Relaxed structures: KTa0.5Nb0.5O3/KNbO3 on KTa0.5Nb0.5O3(001)

Each layer is strained to the substrate's lattice, and an alloy is one ordered cell. In a superlattice, the layers' middles were held while the interfaces relaxed.

A superlattice of the two layers (K24Nb18O72Ta6), relaxed in r2SCAN:
120
Lattice="5.647 0 0 0 5.647 0 0 0 47.9428" pbc="T T T"
Nb 5.646 0 0.001
O 1.412 1.412 0.001
O 4.235 1.412 0.001
Nb 2.823 2.824 0
O 1.412 4.235 0.001
O 4.235 4.235 0.001
O 0 0 2
K 2.823 0 1.999
K 0 2.824 1.999
O 2.824 2.824 1.998
Nb 0 0 3.998
O 1.412 1.412 3.998
O 4.235 1.412 3.998
Nb 2.823 2.824 3.998
O 1.412 4.235 3.998
O 4.235 4.235 3.998
O 0 0 5.996
K 2.823 0 5.996
K 0 2.824 5.996
O 2.823 2.824 5.996
Nb 0 0 7.995
O 1.412 1.412 7.995
O 4.235 1.412 7.995
Nb 2.824 2.824 7.995
O 1.412 4.235 7.995
O 4.235 4.235 7.995
O 0 0 9.994
K 2.824 0 9.994
K 0 2.824 9.994
O 2.823 2.824 9.994
Nb 0 0 11.992
O 1.412 1.412 11.992
O 4.235 1.412 11.992
Nb 2.823 2.824 11.992
O 1.412 4.235 11.992
O 4.235 4.235 11.992
O 0 0 13.991
K 2.823 0 13.991
K 0 2.824 13.991
O 2.824 2.824 13.991
Nb 0 0 15.99
O 1.412 1.412 15.99
O 4.235 1.412 15.99
Nb 2.824 2.824 15.99
O 1.412 4.235 15.99
O 4.235 4.235 15.99
O 0 0 17.989
K 2.823 0 17.988
K 0 2.824 17.988
O 2.823 2.824 17.988
Nb 0 0 19.988
O 1.412 1.412 19.987
O 4.235 1.412 19.987
Nb 2.823 2.824 19.987
O 1.412 4.235 19.987
O 4.235 4.235 19.987
O 0 0 21.988
K 2.823 0 21.983
K 0 2.824 21.983
O 2.823 2.824 21.986
Ta 0 0 23.982
O 1.411 1.411 23.982
O 4.236 1.411 23.982
Nb 2.823 2.824 23.984
O 1.411 4.236 23.982
O 4.236 4.236 23.982
O 0 0 25.978
K 2.824 0 25.979
K 0 2.824 25.979
O 2.823 2.824 25.982
Nb 0 0 27.976
O 1.413 1.413 27.976
O 4.234 1.413 27.976
Ta 2.824 2.824 27.976
O 1.413 4.234 27.976
O 4.234 4.234 27.976
O 0 0 29.974
K 2.823 0 29.973
K 0 2.824 29.973
O 2.824 2.824 29.972
Ta 0 0 31.969
O 1.411 1.411 31.969
O 4.236 1.411 31.969
Nb 2.823 2.824 31.969
O 1.411 4.236 31.969
O 4.236 4.236 31.969
O 0 0 33.965
K 2.823 0 33.966
K 0 2.824 33.966
O 2.823 2.824 33.968
Nb 0 0 35.963
O 1.413 1.413 35.963
O 4.234 1.413 35.963
Ta 2.823 2.824 35.963
O 1.413 4.234 35.963
O 4.234 4.234 35.963
O 0 0 37.961
K 2.823 0 37.959
K 0 2.824 37.959
O 2.823 2.824 37.958
Ta 0 0 39.956
O 1.411 1.411 39.956
O 4.236 1.411 39.956
Nb 2.824 2.824 39.956
O 1.411 4.236 39.956
O 4.236 4.236 39.956
O 0 0 41.95
K 2.824 0 41.953
K 0 2.824 41.953
O 2.824 2.824 41.954
Nb 0 0 43.948
O 1.413 1.413 43.95
O 4.234 1.413 43.95
Ta 2.824 2.824 43.949
O 1.413 4.234 43.95
O 4.234 4.234 43.95
O 0 0 45.946
K 2.823 0 45.949
K 0 2.824 45.949
O 2.823 2.824 45.944
